Relaxed structures from a DFT study of N on O's site in amorphous In-Ga-Zn oxide (In:Ga:Zn = 3:2:1)

They can include metastable forms and reference structures, such as a clean host or a free molecule. Learned potentials proposed many of the starting structures, and made any amorphous part.

A periodic cell (Ga24In36NO101Zn12, charge +1), relaxed in r2SCAN:
174
Lattice="12.9878 0 0 0 12.9878 0 0 0 12.9878" pbc="T T T"
In 0.257 4.342 0.136
O 10.18 11.428 0.087
O 0.681 11.774 0.116
O 9.045 9.106 0.371
Ga 10.269 0.255 0.518
O 12.343 9.476 0.733
O 0.665 2.369 0.802
In 2.73 11.945 0.831
O 2.998 5.882 0.995
Ga 0.414 8.039 1.002
Ga 4.233 4.481 1.061
O 5.429 0.592 1.155
In 7.369 1.445 1.256
O 10.592 6.754 1.335
O 5.684 5.545 1.435
O 6.612 8.104 1.406
O 7.538 3.558 1.467
O 0.157 6.224 1.45
O 11.608 3.993 1.559
In 8.649 7.457 1.636
In 5.944 10.133 1.595
Ga 12.507 11.183 1.579
O 9.581 1.458 1.804
Zn 9.34 10.425 1.789
O 11.701 12.908 1.927
O 3.976 10.811 2.015
In 11.861 2.063 2.237
O 7.644 11.247 2.156
In 2.079 2.449 2.307
Ga 11.58 5.625 2.385
O 1.6 8.321 2.362
O 4.036 3.233 2.452
O 2.788 0.431 2.567
In 1.978 6.321 2.821
O 10.955 10.573 2.793
O 0.894 10.952 2.851
Ga 7.281 4.438 3.042
In 5.601 7.115 3.024
In 4.835 0.642 3.128
O 1.49 4.322 3.095
O 7.669 6.231 3.179
O 6.967 1.198 3.548
O 8.923 8.431 3.49
O 0.529 1.691 3.565
O 5.366 9.243 3.604
Zn 9.104 1.681 3.672
Ga 3.878 10.466 3.847
Zn 10.865 12.257 3.764
O 3.864 6.353 3.908
Ga 0.908 9.309 3.864
O 12.382 8.108 3.971
In 1.343 12.7 3.999
O 8.5 3.504 4.121
Zn 4.083 4.343 4.106
In 7.457 11.999 4.078
O 10.969 2.448 4.219
O 11.093 5.511 4.166
O 5.374 11.858 4.227
In 10.662 9.124 4.333
O 5.992 4.301 4.409
O 2.693 9.135 4.615
O 9.241 12.939 4.564
Ga 10.122 4.038 4.778
Ga 8.252 7.21 4.8
O 12.414 12.59 4.898
Zn 1.194 4.383 4.981
O 1.252 6.359 5.046
O 2.953 11.709 4.988
O 4.68 1.422 5.095
O 6.402 7.54 5.29
In 6.614 2.491 5.443
Zn 12.333 6.762 5.37
Ga 6.123 9.377 5.352
O 7.633 10.382 5.416
In 12.466 1.674 5.541
O 2.968 3.706 5.602
O 0.355 10.057 5.582
O 10.549 10.717 5.66
In 2.967 7.34 5.759
O 1.573 0.93 5.901
Ga 3.128 1.897 5.892
O 8.159 5.715 5.953
O 9.494 8.019 6.056
O 0.036 3.603 6.244
Zn 4.69 12.202 6.197
Ga 12.149 11.334 6.286
Zn 9.255 0.295 6.507
In 6.13 5.647 6.503
O 4.912 10.142 6.474
O 8.266 1.966 6.647
O 10.183 3.938 6.62
In 2.132 10.486 6.556
O 11.125 0.662 6.889
O 4.079 6.01 6.876
In 9.046 9.91 6.948
O 5.722 3.56 7.093
O 11.571 6.309 7.125
Ga 11.817 4.51 7.22
O 2.614 8.659 7.382
O 5.906 0.076 7.464
In 9.414 6.304 7.514
In 3.592 4.147 7.686
O 3.331 1.907 7.754
O 0.251 11.689 7.752
O 8.815 11.91 7.82
O 3.147 11.877 7.863
In 1.714 0.393 8.001
Ga 8.976 3.066 7.969
Zn 4.418 9.665 8.234
O 0.208 1.733 8.367
O 7.42 9.591 8.379
O 10.705 10.05 8.354
Ga 11.499 1.017 8.625
O 8.531 4.716 8.628
O 6.163 6.223 8.635
In 5.299 1.712 8.666
In 6.817 11.667 8.698
O 11.649 3.82 8.979
O 1.923 4.245 9.065
N 10.63 2.664 9.188
O 9.435 7.55 9.197
Zn 1.873 8.499 9.173
O 7.323 2.355 9.275
Ga 0.494 3.201 9.412
O 0.261 7.493 9.41
In 11.408 8.418 9.434
Ga 9.8 11.407 9.397
O 4.651 3.682 9.539
In 6.708 4.421 9.633
Ga 0.022 11.392 9.645
O 3.935 8.484 9.694
O 5.102 10.891 9.692
O 11.29 12.515 9.692
Ga 5.094 7.082 9.803
Ga 8.06 8.626 9.819
O 1.66 10.33 9.841
In 3.245 11.991 10.223
O 1.182 12.878 10.189
O 8.126 12.379 10.284
O 4.574 0.689 10.381
O 9.162 9.989 10.671
O 6.545 8.03 10.802
O 12.216 10.084 10.763
In 3.097 4.333 10.86
In 7.896 1.397 11.039
O 3.988 6.196 11.032
Zn 0.168 6.713 11.14
O 0.227 2.796 11.159
In 10.946 2.969 11.377
In 4.858 9.632 11.419
O 11.243 7.543 11.547
O 6.469 5.031 11.614
O 8.933 3.153 11.732
O 1.469 5.429 11.797
Zn 1.221 10.064 11.802
O 11.52 4.916 11.911
O 3.188 10.817 12.026
In 0.621 0.855 12.148
In 8.168 11.232 12.189
O 6.524 2.304 12.315
In 10.814 9.526 12.275
O 11.427 1.204 12.408
In 4.589 1.5 12.36
O 1.396 8.082 12.358
Ga 10.357 6.2 12.527
Ga 2.949 6.979 12.47
O 2.708 0.636 12.589
O 3.71 3.428 12.623
O 6.265 10.636 12.59
Ga 7.691 4.15 12.697
In 6.187 6.84 12.686
O 8.414 0.289 12.789
O 4.434 8.092 12.786
O 8.525 5.983 12.89

A periodic cell (Ga24In36NO101Zn12, charge +1), relaxed in HSE06:
174
Lattice="12.9878 0 0 0 12.9878 0 0 0 12.9878" pbc="T T T"
In 0.221 4.316 0.097
O 10.133 11.428 0.079
O 0.711 11.773 0.15
O 9.092 9.055 0.397
Ga 10.25 0.252 0.516
O 12.352 9.48 0.737
O 0.674 2.368 0.8
In 2.761 11.97 0.823
Ga 4.217 4.507 1.034
O 2.982 5.908 0.977
Ga 0.415 8.034 1.011
O 5.429 0.632 1.166
In 7.364 1.466 1.245
O 10.569 6.689 1.349
O 5.659 5.581 1.381
O 0.146 6.219 1.435
O 6.632 8.102 1.41
O 7.518 3.573 1.461
O 11.624 3.953 1.552
In 5.964 10.118 1.586
Ga 12.521 11.177 1.601
In 8.655 7.433 1.658
O 9.545 1.432 1.799
Zn 9.34 10.419 1.767
O 11.687 12.893 1.925
O 3.998 10.816 1.991
In 11.883 2.034 2.224
O 7.644 11.224 2.164
In 2.077 2.447 2.306
O 4.004 3.272 2.423
Ga 11.598 5.581 2.369
O 1.574 8.294 2.391
O 2.807 0.437 2.586
In 1.971 6.295 2.808
O 10.942 10.567 2.801
O 0.881 10.943 2.891
In 5.598 7.105 2.997
In 4.852 0.627 3.134
O 1.467 4.313 3.092
Ga 7.31 4.419 3.062
O 7.633 6.224 3.191
O 8.928 8.387 3.509
O 6.97 1.194 3.567
O 0.539 1.659 3.551
O 5.372 9.236 3.587
Zn 9.101 1.668 3.669
Ga 3.895 10.462 3.815
Zn 10.885 12.24 3.789
O 3.869 6.346 3.879
Ga 0.917 9.302 3.892
O 12.379 8.147 4.039
In 1.358 12.692 4.008
O 8.55 3.51 4.104
Zn 4.101 4.339 4.101
In 7.476 11.993 4.064
O 10.991 2.414 4.19
O 11.146 5.477 4.153
O 5.402 11.848 4.209
In 10.64 9.121 4.331
O 6.009 4.247 4.398
O 2.724 9.127 4.605
O 9.245 12.923 4.568
Ga 10.176 4.009 4.752
Ga 8.222 7.211 4.825
O 12.433 12.573 4.926
Zn 1.211 4.378 4.986
O 1.266 6.355 5.04
O 2.986 11.708 4.959
O 4.682 1.388 5.107
O 6.383 7.55 5.301
Ga 6.121 9.385 5.335
Zn 12.344 6.75 5.375
O 7.633 10.386 5.413
In 12.475 1.663 5.525
In 6.594 2.476 5.466
O 2.978 3.684 5.593
O 0.443 10.062 5.631
In 2.977 7.321 5.74
O 10.593 10.683 5.683
O 1.58 0.922 5.897
Ga 3.134 1.885 5.901
O 8.129 5.733 5.984
O 9.464 8.025 6.076
O 0.019 3.593 6.22
Zn 4.737 12.221 6.163
Ga 12.201 11.291 6.292
Zn 9.261 0.311 6.507
In 6.119 5.649 6.525
O 4.91 10.155 6.462
In 2.253 10.456 6.517
O 10.183 3.932 6.594
O 8.243 1.971 6.662
O 4.07 5.976 6.835
O 11.103 0.768 6.882
In 9.047 9.919 6.947
O 5.704 3.569 7.087
O 11.554 6.286 7.119
Ga 11.81 4.493 7.21
O 2.658 8.633 7.37
O 5.887 0.081 7.495
In 9.411 6.315 7.521
In 3.588 4.136 7.683
O 3.321 1.897 7.756
O 0.186 11.741 7.795
O 8.82 11.912 7.815
Ga 8.999 3.086 7.938
O 3.112 11.869 7.875
In 1.688 0.375 7.987
Zn 4.484 9.66 8.241
O 0.221 1.727 8.393
O 7.421 9.613 8.384
O 10.678 10.038 8.375
Ga 11.504 1.027 8.619
O 8.517 4.713 8.611
O 6.121 6.212 8.643
In 5.261 1.706 8.698
In 6.83 11.686 8.695
O 11.652 3.803 8.961
O 1.917 4.235 9.06
Zn 1.873 8.532 9.141
N 10.648 2.688 9.183
O 9.435 7.556 9.205
O 7.26 2.357 9.291
Ga 0.49 3.198 9.428
O 0.249 7.536 9.411
Ga 9.8 11.411 9.392
O 4.625 3.696 9.533
In 11.396 8.432 9.459
In 6.691 4.414 9.615
O 3.965 8.507 9.699
O 5.115 10.916 9.691
Ga 0.003 11.409 9.668
O 11.259 12.54 9.697
Ga 5.099 7.09 9.834
Ga 8.067 8.644 9.817
O 1.639 10.337 9.864
In 3.233 11.984 10.2
O 1.175 12.872 10.222
O 8.107 12.406 10.271
O 4.526 0.696 10.4
O 9.145 10.01 10.679
O 6.56 8.034 10.796
O 12.184 10.103 10.775
In 3.08 4.368 10.85
In 7.86 1.415 11.035
O 3.951 6.225 11.034
Zn 0.195 6.745 11.136
O 0.195 2.781 11.164
In 10.913 2.943 11.373
In 4.874 9.662 11.411
O 6.479 5.053 11.583
O 11.248 7.539 11.564
O 8.908 3.144 11.729
O 1.42 5.399 11.777
Zn 1.234 10.087 11.821
O 11.462 4.878 11.922
O 3.213 10.851 12.016
In 0.625 0.858 12.159
In 8.157 11.275 12.154
O 6.502 2.314 12.319
In 10.812 9.526 12.291
O 11.422 1.204 12.428
In 4.57 1.526 12.366
O 1.417 8.094 12.378
Ga 10.344 6.196 12.528
Ga 2.987 7.031 12.488
O 2.7 0.675 12.639
O 3.714 3.458 12.591
O 6.295 10.619 12.589
Ga 7.671 4.157 12.685
In 6.232 6.858 12.678
O 8.396 0.31 12.77
O 4.479 8.118 12.767
O 8.507 5.993 12.888

A periodic cell (Ga24In36NO101Zn12, net moment 1 μB), relaxed in r2SCAN:
174
Lattice="12.9878 0 0 0 12.9878 0 0 0 12.9878" pbc="T T T"
O 10.208 11.46 0.098
O 0.664 11.788 0.087
In 0.283 4.41 0.171
O 9.002 9.183 0.406
Ga 10.302 0.305 0.49
O 0.666 2.419 0.799
O 12.33 9.469 0.753
In 2.698 11.93 0.837
O 2.927 5.832 0.932
Ga 0.441 8.041 0.953
Ga 4.227 4.489 1.06
O 5.459 0.593 1.169
In 7.393 1.454 1.258
O 10.583 6.771 1.324
O 5.652 5.578 1.431
O 6.602 8.122 1.416
O 7.531 3.571 1.485
O 11.597 4.028 1.549
O 0.146 6.238 1.462
In 8.649 7.499 1.63
In 5.94 10.149 1.608
Ga 12.504 11.198 1.552
O 9.599 1.472 1.824
Zn 9.34 10.482 1.817
O 11.734 12.955 1.895
O 3.976 10.834 2.037
O 7.629 11.28 2.177
In 11.874 2.112 2.255
In 2.089 2.462 2.299
Ga 11.553 5.649 2.396
O 1.589 8.33 2.361
O 4.043 3.244 2.455
O 2.791 0.444 2.575
In 1.979 6.339 2.808
O 10.967 10.62 2.799
O 0.919 10.981 2.803
In 5.61 7.122 3.03
In 4.834 0.639 3.134
O 1.512 4.34 3.105
Ga 7.331 4.448 3.07
O 7.683 6.249 3.172
O 8.949 8.455 3.486
O 6.965 1.214 3.559
O 0.547 1.736 3.575
O 5.36 9.251 3.625
Zn 9.116 1.712 3.692
Zn 10.865 12.335 3.698
Ga 0.893 9.337 3.84
O 3.864 6.366 3.896
Ga 3.868 10.474 3.874
O 12.37 8.131 3.961
In 1.341 12.716 3.993
Zn 4.087 4.355 4.106
In 7.446 12.015 4.106
O 8.539 3.526 4.163
O 11.072 5.514 4.178
O 10.981 2.467 4.261
O 5.362 11.87 4.26
O 6.006 4.32 4.401
In 10.675 9.177 4.357
O 2.668 9.149 4.623
O 9.243 12.951 4.55
Ga 8.288 7.22 4.79
O 12.405 12.654 4.831
Ga 10.15 4.046 4.901
Zn 1.195 4.399 4.99
O 1.249 6.377 5.039
O 2.931 11.715 5.01
O 4.666 1.444 5.088
Zn 12.318 6.771 5.342
O 6.438 7.539 5.29
In 6.599 2.488 5.428
Ga 6.129 9.375 5.368
O 7.626 10.398 5.441
O 0.306 10.155 5.513
In 12.474 1.714 5.579
O 2.978 3.714 5.609
O 10.524 10.747 5.692
In 2.954 7.359 5.763
O 1.554 0.943 5.922
Ga 3.118 1.901 5.901
O 8.207 5.695 5.926
O 9.485 8.034 6.05
Zn 4.649 12.172 6.241
O 0.032 3.651 6.265
Ga 12.103 11.465 6.269
Zn 9.261 0.259 6.502
In 6.163 5.657 6.487
O 4.891 10.109 6.48
O 8.26 1.931 6.599
In 2.047 10.498 6.578
O 10.284 3.865 6.757
O 4.106 6.034 6.849
O 11.178 0.476 6.875
In 9.049 9.894 6.976
O 5.746 3.582 7.071
O 11.53 6.351 7.058
Ga 11.905 4.585 7.371
O 2.544 8.662 7.394
O 5.891 0.052 7.485
In 9.423 6.279 7.512
In 3.662 4.155 7.672
O 0.27 11.665 7.736
O 3.33 1.889 7.759
O 8.821 11.902 7.847
O 3.126 11.882 7.862
In 1.674 0.411 8.021
Ga 8.897 2.973 8.002
Zn 4.359 9.654 8.234
O 0.09 1.751 8.342
O 7.409 9.591 8.39
O 10.682 9.995 8.403
Ga 11.427 0.912 8.63
O 8.529 4.669 8.617
O 6.165 6.216 8.631
In 5.281 1.677 8.701
In 6.819 11.657 8.724
O 2.059 4.19 9.055
O 12.16 4.413 9.179
O 9.391 7.529 9.167
Zn 1.832 8.43 9.213
N 10.227 2.229 9.264
O 7.281 2.334 9.271
Ga 0.569 3.201 9.364
O 0.223 7.412 9.406
Ga 9.794 11.363 9.425
O 4.706 3.652 9.541
In 11.391 8.376 9.513
In 6.72 4.42 9.645
Ga 0.027 11.346 9.643
O 3.91 8.461 9.693
O 5.087 10.869 9.69
O 11.325 12.413 9.711
Ga 5.095 7.079 9.8
Ga 8.053 8.615 9.824
O 1.659 10.294 9.819
In 3.233 11.968 10.206
O 1.193 12.868 10.157
O 8.126 12.389 10.303
O 4.544 0.666 10.401
Zn 12.948 5.876 10.482
O 9.123 9.992 10.692
O 6.534 8.026 10.803
O 12.241 10.046 10.793
In 3.152 4.289 10.872
In 8.005 1.438 11.023
O 3.998 6.174 11.021
O 0.257 2.741 11.103
In 11.005 3.013 11.2
In 4.849 9.626 11.431
O 10.988 7.608 11.509
O 6.479 5.022 11.625
O 8.998 3.212 11.745
O 1.443 5.357 11.686
Zn 1.222 10.017 11.785
O 11.559 4.971 11.862
O 3.184 10.827 12.021
In 0.619 0.874 12.148
In 8.166 11.248 12.214
O 6.574 2.285 12.304
In 10.798 9.54 12.303
O 11.422 1.259 12.359
In 4.622 1.467 12.374
Ga 2.921 6.976 12.419
O 1.476 8.141 12.399
Ga 10.336 6.223 12.513
O 2.705 0.653 12.633
O 3.769 3.401 12.631
O 6.25 10.655 12.598
Ga 7.714 4.156 12.708
In 6.183 6.836 12.691
O 8.448 0.31 12.792
O 4.434 8.069 12.772
O 8.507 5.991 12.919

A periodic cell (Ga24In36NO101Zn12, net moment 1 μB), relaxed in HSE06:
174
Lattice="12.9878 0 0 0 12.9878 0 0 0 12.9878" pbc="T T T"
In 0.249 4.384 0.134
O 10.153 11.46 0.089
O 0.693 11.793 0.12
O 9.04 9.137 0.431
Ga 10.277 0.299 0.493
O 12.344 9.472 0.749
O 0.681 2.416 0.794
In 2.731 11.953 0.826
O 2.925 5.868 0.919
Ga 4.216 4.517 1.037
Ga 0.443 8.029 0.957
O 5.453 0.639 1.18
In 7.385 1.475 1.253
O 10.565 6.708 1.33
O 5.637 5.609 1.387
O 0.139 6.222 1.439
O 6.625 8.121 1.432
O 7.523 3.584 1.482
O 11.608 3.983 1.531
In 5.952 10.132 1.603
Ga 12.52 11.189 1.574
In 8.662 7.481 1.656
O 9.565 1.446 1.822
Zn 9.33 10.478 1.799
O 11.716 12.937 1.895
O 3.993 10.844 2.024
In 11.893 2.079 2.239
O 7.619 11.259 2.192
In 2.086 2.465 2.301
O 4.009 3.286 2.429
Ga 11.567 5.601 2.374
O 1.561 8.297 2.387
O 2.808 0.45 2.587
In 1.975 6.314 2.801
O 10.952 10.61 2.801
O 0.908 10.967 2.839
In 5.611 7.112 3.014
In 4.847 0.62 3.142
O 1.488 4.333 3.105
Ga 7.36 4.434 3.087
O 7.66 6.243 3.185
O 8.954 8.42 3.506
O 6.967 1.209 3.571
O 0.555 1.703 3.557
O 5.357 9.247 3.613
Zn 9.109 1.7 3.69
Zn 10.878 12.316 3.721
O 3.868 6.361 3.872
Ga 0.895 9.324 3.864
Ga 3.874 10.468 3.857
O 12.359 8.157 4.007
In 1.359 12.707 3.995
Zn 4.103 4.353 4.104
In 7.454 12.011 4.1
O 11.001 2.426 4.233
O 8.584 3.533 4.154
O 11.122 5.47 4.158
O 5.377 11.865 4.259
O 6.022 4.277 4.386
In 10.655 9.175 4.355
O 2.683 9.14 4.618
O 9.242 12.936 4.554
Ga 8.259 7.224 4.813
O 12.428 12.631 4.847
Ga 10.204 4.01 4.88
Zn 1.211 4.397 5.001
O 1.26 6.374 5.04
O 2.947 11.705 4.999
O 4.668 1.434 5.086
Zn 12.322 6.753 5.335
O 6.416 7.55 5.293
In 6.581 2.482 5.441
Ga 6.125 9.384 5.353
O 7.625 10.401 5.439
O 0.354 10.143 5.55
In 12.486 1.694 5.56
O 2.986 3.7 5.608
O 10.554 10.726 5.705
In 2.955 7.351 5.753
O 1.566 0.939 5.918
Ga 3.127 1.895 5.907
O 8.17 5.721 5.959
O 9.459 8.044 6.066
O 0.004 3.634 6.232
Zn 4.675 12.168 6.238
Ga 12.14 11.43 6.27
Zn 9.27 0.275 6.502
In 6.148 5.67 6.51
O 4.898 10.114 6.478
O 8.233 1.932 6.607
In 2.1 10.487 6.567
O 10.278 3.842 6.737
O 4.093 6.015 6.821
O 11.179 0.526 6.863
O 11.504 6.318 7.036
In 9.049 9.905 6.973
O 5.732 3.6 7.061
Ga 11.892 4.562 7.356
O 2.568 8.655 7.388
O 5.875 0.058 7.518
In 9.418 6.293 7.515
In 3.664 4.148 7.671
O 3.334 1.877 7.759
O 0.256 11.681 7.754
O 8.83 11.906 7.847
O 3.108 11.877 7.869
In 1.667 0.402 8.012
Ga 8.895 2.987 7.984
Zn 4.389 9.657 8.242
O 0.11 1.746 8.354
O 7.42 9.615 8.396
O 10.668 9.985 8.413
Ga 11.44 0.924 8.618
O 8.515 4.675 8.601
O 6.125 6.214 8.642
In 5.26 1.677 8.729
In 6.832 11.672 8.723
O 2.068 4.163 9.054
O 12.184 4.414 9.151
O 9.392 7.536 9.17
Zn 1.822 8.449 9.195
N 10.232 2.242 9.257
O 7.254 2.346 9.278
Ga 0.568 3.196 9.379
O 0.2 7.438 9.41
Ga 9.804 11.364 9.415
O 4.696 3.667 9.537
In 11.379 8.394 9.54
In 6.709 4.425 9.63
O 3.934 8.482 9.705
O 5.097 10.895 9.69
Ga 0.023 11.358 9.653
O 11.317 12.429 9.699
Ga 5.102 7.093 9.835
Ga 8.066 8.633 9.822
O 1.646 10.298 9.841
In 3.231 11.972 10.198
O 1.199 12.865 10.168
O 8.104 12.419 10.294
O 4.522 0.678 10.422
Zn 12.943 5.865 10.445
O 9.115 10.018 10.695
O 6.555 8.035 10.8
O 12.218 10.069 10.804
In 3.145 4.33 10.866
In 7.962 1.455 11.024
O 3.972 6.209 11.04
O 0.205 2.707 11.097
In 10.977 2.986 11.218
In 4.872 9.662 11.421
O 10.97 7.619 11.521
O 6.491 5.048 11.597
O 8.975 3.203 11.743
O 1.393 5.296 11.655
O 11.511 4.952 11.849
Zn 1.227 10.032 11.801
O 3.21 10.855 12.014
In 0.621 0.874 12.157
In 8.155 11.29 12.18
O 6.554 2.305 12.31
In 10.794 9.545 12.32
O 11.416 1.251 12.386
In 4.605 1.499 12.382
O 1.509 8.158 12.428
Ga 10.318 6.224 12.507
Ga 2.985 7.05 12.459
O 3.775 3.433 12.604
O 6.28 10.645 12.604
O 2.702 0.678 12.655
Ga 7.693 4.159 12.699
In 6.241 6.857 12.69
O 8.425 0.331 12.778
O 4.5 8.11 12.766
O 8.487 6.004 12.918

A periodic cell (Ga24In36NO101Zn12, charge -1), relaxed in r2SCAN:
174
Lattice="12.9878 0 0 0 12.9878 0 0 0 12.9878" pbc="T T T"
O 0.666 11.837 0.05
In 0.3 4.508 0.298
O 10.728 11.539 0.28
Ga 10.493 0.429 0.393
O 8.992 9.421 0.411
O 0.701 2.516 0.815
O 12.34 9.451 0.786
In 2.637 11.878 0.893
In 7.496 1.391 0.987
O 2.903 5.749 0.958
Ga 0.486 8.076 0.97
Ga 4.269 4.455 1.078
O 5.566 0.611 1.217
O 7.425 3.54 1.431
O 10.571 6.845 1.373
O 6.599 8.165 1.387
Ga 12.412 11.282 1.431
O 5.646 5.606 1.466
O 0.13 6.301 1.528
O 11.577 4.116 1.641
In 8.646 7.642 1.615
In 5.956 10.209 1.643
O 9.484 1.401 1.734
Zn 9.399 10.762 1.771
O 11.816 0.201 1.932
O 3.96 10.79 2.038
O 7.631 11.375 2.179
In 2.152 2.459 2.3
In 12.009 2.252 2.375
O 1.629 8.346 2.383
O 4.083 3.246 2.516
Ga 11.535 5.749 2.486
O 2.833 0.448 2.633
O 0.889 11.04 2.735
In 1.996 6.341 2.833
O 10.981 10.73 2.831
Ga 7.328 4.44 3.042
In 5.638 7.14 3.044
O 1.481 4.347 3.104
O 7.696 6.261 3.146
In 4.881 0.718 3.159
O 8.96 8.467 3.506
Zn 9.054 1.739 3.613
O 5.377 9.253 3.632
O 0.65 1.805 3.67
Zn 10.905 12.482 3.651
O 6.946 1.233 3.76
Ga 0.893 9.392 3.808
O 3.881 6.375 3.904
Ga 3.878 10.493 3.885
O 8.628 3.58 4.047
O 12.376 8.148 3.991
In 1.334 12.734 4.005
In 7.447 12.065 4.141
Zn 4.12 4.369 4.16
O 5.352 11.868 4.232
O 11.009 2.476 4.305
O 11.08 5.552 4.263
In 10.69 9.237 4.314
O 6.045 4.3 4.417
O 9.271 0.008 4.527
O 2.669 9.174 4.628
Ga 8.323 7.189 4.785
Ga 10.152 4.05 4.943
O 12.396 12.708 4.853
Zn 1.175 4.392 5.002
O 2.919 11.72 5.025
O 1.238 6.378 5.061
O 4.585 1.4 5.17
O 6.475 7.541 5.295
Zn 12.312 6.8 5.417
Ga 6.144 9.377 5.374
O 7.637 10.405 5.424
In 6.538 2.45 5.518
O 0.308 10.222 5.463
O 2.965 3.735 5.623
In 12.458 1.722 5.679
In 2.948 7.376 5.749
O 10.525 10.738 5.713
O 8.217 5.661 5.931
O 1.507 0.926 5.997
Ga 3.045 1.926 5.961
O 9.515 7.984 6.055
Zn 4.595 12.222 6.208
Ga 12.08 11.5 6.268
O 0.065 3.651 6.356
Zn 9.254 0.272 6.488
In 6.175 5.657 6.499
O 4.934 10.12 6.513
O 8.28 1.964 6.592
In 2.016 10.52 6.594
O 10.297 3.867 6.807
O 4.13 6.086 6.828
O 11.157 0.475 6.942
In 9.052 9.845 6.95
O 5.687 3.622 7.077
O 11.552 6.321 7.159
O 2.532 8.674 7.388
O 5.833 0.059 7.48
Ga 11.911 4.55 7.47
In 9.418 6.218 7.539
In 3.649 4.224 7.699
O 0.245 11.624 7.74
O 3.222 1.934 7.823
O 8.78 11.862 7.778
O 3.085 11.904 7.86
In 1.605 0.405 8.084
Ga 8.875 2.921 8.076
Zn 4.336 9.533 8.215
O 12.979 1.728 8.434
O 7.413 9.517 8.369
O 10.632 9.932 8.419
In 6.744 11.572 8.615
Ga 11.28 0.916 8.735
O 8.509 4.635 8.675
O 6.121 6.143 8.674
In 5.174 1.63 8.764
O 1.99 4.445 8.938
O 7.154 2.322 9.216
O 9.371 7.458 9.208
Zn 1.81 8.382 9.205
Ga 0.715 3.18 9.294
O 12.177 4.296 9.314
N 9.954 2.023 9.428
O 0.194 7.388 9.409
Ga 9.719 11.323 9.384
In 11.355 8.334 9.542
O 4.616 3.602 9.576
Ga 12.967 11.318 9.647
In 6.655 4.344 9.689
O 3.858 8.364 9.701
O 5.049 10.765 9.661
O 11.272 12.327 9.712
Ga 5.028 6.973 9.846
Ga 8.025 8.554 9.825
O 1.638 10.248 9.788
In 3.194 11.86 10.146
O 8.016 12.246 10.206
O 1.155 12.801 10.174
O 4.392 0.59 10.395
Zn 0.042 5.84 10.466
O 9.121 9.938 10.705
In 8.239 1.371 10.784
O 6.497 7.991 10.814
O 12.257 9.994 10.795
In 3.003 4.098 10.916
O 1.24 2.714 10.975
In 10.873 3.151 11.02
O 3.957 6.02 11.035
In 4.783 9.567 11.443
O 10.962 7.636 11.56
O 6.512 4.989 11.678
O 1.432 5.413 11.759
Zn 1.223 9.988 11.768
O 8.995 3.228 11.864
O 11.593 4.957 11.906
O 3.141 10.799 12.023
In 0.773 0.949 12.108
O 6.655 1.939 12.085
In 8.059 11.19 12.11
O 11.594 1.457 12.207
In 10.832 9.595 12.316
In 4.668 1.374 12.361
Ga 2.861 6.853 12.388
O 1.485 8.122 12.405
O 8.73 0.154 12.58
Ga 10.392 6.243 12.573
O 6.162 10.654 12.604
O 3.914 3.354 12.657
In 6.134 6.817 12.703
O 4.372 7.982 12.745
O 2.761 0.661 12.812
Ga 7.824 4.281 12.763
O 8.543 6.077 12.943
